Relaxed point defects in SrLa2Al3O9 (Pm)

Each is one defect in a periodic cell, named by the atoms that it adds and removes. Nearby atoms may have rearranged, and its site needn't be the most stable one. Unless it was free, the lattice is the bulk crystal's, which may come from another functional.

One O vacancy (Al24La16O71Sr8, net moment 1.3 μB), relaxed in r2SCAN:
119
Lattice="10.864 0 0.0252 0.0065 0 11.4899 -16.296 -10.7665 -0.0377" pbc="T T T"
O -2.72 -8.103 0.017
O 2.712 -2.663 0.03
O -12.117 -9.441 1.819
Al -8.127 -8.052 1.838
Al -2.513 -8.008 1.849
O -14.816 -10 1.92
O -9.511 -9.451 1.865
Al -5.388 -5.443 1.869
Al 0.044 -5.323 1.882
Al 2.919 -2.758 1.862
Al -2.695 -2.714 1.85
O 4.179 -1.326 1.857
O 6.785 -1.315 1.902
Al 10.618 0 1.867
O -6.771 -9.366 1.953
O -4.07 -6.929 1.97
O -9.45 -6.663 1.957
O -6.763 -6.727 1.999
O -1.283 -6.694 1.994
O -4.018 -4.103 1.969
O 4.149 -4.073 2.006
O -1.331 -4.04 2.011
O 1.362 -3.837 1.983
O -1.339 -1.401 1.966
O 1.48 -0.767 1.958
Al 5.468 0 2.122
O -2.69 -8.183 3.754
O -8.163 -8.094 3.81
La -5.448 -8.056 3.843
La -10.79 -8.017 3.792
La -8.108 -5.386 3.777
O -5.348 -5.422 3.82
La -2.676 -5.38 3.789
O 0.084 -5.344 3.833
O -2.731 -2.673 3.823
La 5.506 -2.749 3.83
O 2.742 -2.583 3.767
La -0.016 -2.711 3.856
O 5.442 0 3.9
La 8.165 0 3.873
O 10.754 0 3.874
La 2.8 0 3.96
O -12.2 -9.419 5.705
O -9.485 -9.418 5.703
O -4.051 -9.432 5.716
Al -8.14 -8.075 5.733
Al -2.681 -8.082 5.725
O -4.031 -6.756 5.723
O -9.479 -6.72 5.708
O -6.759 -6.743 5.69
O -1.325 -6.735 5.667
Al -5.393 -5.4 5.718
Al 0.039 -5.366 5.731
O -4.047 -4.047 5.721
O -1.327 -4.024 5.703
O 1.401 -4.011 5.735
O 4.107 -4.032 5.68
Al -2.708 -2.691 5.745
Al 2.751 -2.684 5.738
O 1.381 -1.335 5.729
O 4.096 -1.347 5.743
O 6.81 -1.349 5.74
O -6.787 -9.416 5.757
O -1.355 -1.351 5.769
Al 5.466 0 5.76
Al 10.866 0 5.762
O -8.175 -8.078 7.629
O -2.643 -8.099 7.638
La -10.85 -8.03 7.643
O -5.417 -5.373 7.606
O 0.015 -5.394 7.618
O -2.743 -2.689 7.642
O 0.027 0 7.631
O 5.458 0 7.595
La -5.4 -8.074 7.684
La -8.118 -5.373 7.679
La -2.686 -5.393 7.691
La 0.032 -2.693 7.696
O 2.789 -2.667 7.651
La 5.446 -2.736 7.68
La 2.68 0 7.684
La 8.211 0 7.686
O -6.79 -9.416 9.441
Al 5.456 0 9.362
O -4.051 -9.423 9.479
O -9.482 -6.723 9.466
O -6.758 -6.725 9.457
O -4.036 -6.734 9.464
O -1.322 -6.739 9.511
O -4.05 -4.044 9.478
O -1.326 -4.041 9.47
O 1.396 -4.033 9.477
O 4.11 -4.028 9.524
O -1.358 -1.35 9.454
O 1.381 -1.343 9.492
O -12.156 -9.462 9.565
O -9.536 -9.459 9.58
Al -8.132 -8.07 9.576
Al -2.681 -8.079 9.606
Al -5.401 -5.393 9.575
Al 0.031 -5.373 9.588
Al -2.7 -2.697 9.589
Al 2.751 -2.687 9.618
O 4.14 -1.305 9.603
O 6.76 -1.308 9.617
Al 10.865 0 9.614
Sr -5.432 -8.051 11.412
Sr -10.791 -7.961 11.441
Sr -8.104 -5.387 11.442
Sr 0 -2.716 11.425
Sr 2.705 0 11.373
Sr 8.203 0 11.45
O -8.11 -8.041 11.453
O -5.379 -5.42 11.474
Sr -2.672 -5.38 11.455
O 0.053 -5.347 11.486
Sr 5.505 -2.806 11.479
O -2.678 -2.725 11.465
O 10.784 0 11.488
